Relaxed crystal structures

La2PdIrO6 (C2/m), relaxed in r2SCAN:
{"group": "C2/m", "cell": {"a": 10.665, "b": 5.368, "c": 5.052, "beta": 111.09}, "sites": [["La", "4i", 0.2356, 0, 0.7207], ["Pd", "2a", 0, 0, 0], ["Ir", "2d", 0, 0.5, 0.5], ["O", "4i", 0.3039, 0, 0.2147], ["O", "8j", 0.0779, 0.2478, 0.318]]}

La2PdIrO6 (P21/c), relaxed in r2SCAN:
{"group": "P2_1/n", "cell": {"a": 5.571, "b": 6.058, "c": 7.734, "beta": 89.74}, "sites": [["La", "4e", 0.976, 0.0771, 0.2507], ["Pd", "2c", 0, 0.5, 0], ["Ir", "2b", 0.5, 0, 0], ["O", "4e", 0.1118, 0.4655, 0.2518], ["O", "4e", 0.6679, 0.2907, 0.0557], ["O", "4e", 0.1932, 0.1804, -0.0478]]}

La2PdIrO6 (P-1), relaxed in r2SCAN:
{"group": "P-1", "cell": {"a": 5.829, "b": 6.364, "c": 7.494, "alpha": 90.46, "beta": 89.18, "gamma": 103.15}, "sites": [["La", "2i", 1.0302, 0.0646, 0.2523], ["La", "2i", 0.5381, 0.5803, 0.2487], ["Pd", "1c", 0, 0.5, 0], ["Pd", "1f", 0.5, 0, 0.5], ["Ir", "1d", 0.5, 0, 0], ["Ir", "1g", 0, 0.5, 0.5], ["O", "2i", 0.1046, 0.4522, 0.2523], ["O", "2i", 0.3885, 0.9408, 0.2481], ["O", "2i", 0.6601, 0.3185, 0.0446], ["O", "2i", 0.2304, 0.1412, -0.0474], ["O", "2i", 0.8748, 0.7659, 0.4372], ["O", "2i", 0.331, 0.6748, 0.5422]]}

La2PdIrO6 (P21/c), relaxed in r2SCAN:
{"group": "P2_1/c", "cell": {"a": 5.757, "b": 7.39, "c": 7.317, "beta": 119.73}, "sites": [["Ir", "2a", 0, 0, 0], ["Pd", "2c", 0, 0, 0.5], ["La", "4e", 0.5248, 0.2509, 0.0754], ["O", "4e", 0.8516, 0.2469, 0.9503], ["O", "4e", 0.3557, 0.0603, 0.2637], ["O", "4e", 0.1795, 0.0336, 0.8253]]}

La2PdIrO6 (Pbca), relaxed in r2SCAN:
{"group": "Pbca", "cell": {"a": 10.281, "b": 7.424, "c": 7.36}, "sites": [["Ir", "4a", 0, 0, 0], ["Pd", "4b", 0, 0, 0.5], ["La", "8c", 0.2754, 0.2004, 0.7597], ["O", "8c", 0.926, 0.247, -0.0056], ["O", "8c", 0.1839, 0.0708, 0.0821], ["O", "8c", 0.0752, 0.0265, 0.754]]}

La2PdIrO6 (P21/m), relaxed in r2SCAN:
{"group": "P2_1/m", "cell": {"a": 5.719, "b": 7.426, "c": 7.234, "beta": 118.83}, "sites": [["Ir", "2a", 0, 0, 0], ["Pd", "2c", 0, 0, 0.5], ["La", "2e", 0.5228, 0.25, 0.0888], ["La", "2e", 0.5045, 0.25, 0.5653], ["O", "2e", 0.8574, 0.25, 0.9463], ["O", "2e", 0.8415, 0.25, 0.4615], ["O", "4f", 0.356, 0.0488, 0.2666], ["O", "4f", 0.183, 0.0301, 0.8247]]}

La2PdIrO6 (Pnma), relaxed in r2SCAN:
{"group": "Pnma", "cell": {"a": 10.065, "b": 7.34, "c": 7.385}, "sites": [["La", "4c", 0.225, 0.25, 0.2638], ["La", "4c", 0.2597, 0.25, 0.7754], ["Pd", "4a", 0, 0, 0], ["Ir", "4b", 0, 0, 0.5], ["O", "4c", 0.0866, 0.25, 0.9941], ["O", "4c", 0.4354, 0.25, 0.0525], ["O", "8d", 0.0709, 0.5158, 0.2511], ["O", "8d", 0.2019, 0.0443, 0.538]]}

La2PdIrO6 (C2/c), relaxed in r2SCAN:
{"group": "C2/c", "cell": {"a": 7.415, "b": 7.447, "c": 9.783, "beta": 90.65}, "sites": [["Ir", "4c", 0.25, 0.25, 0], ["Pd", "4d", 0.25, 0.25, 0.5], ["La", "4e", 0, 0.4801, 0.25], ["La", "4e", 0, 0.9686, 0.25], ["O", "8f", 0.4987, 0.2224, 0.0766], ["O", "8f", 0.2622, 0.497, 0.0699], ["O", "8f", 0.196, 0.2095, 0.2036]]}
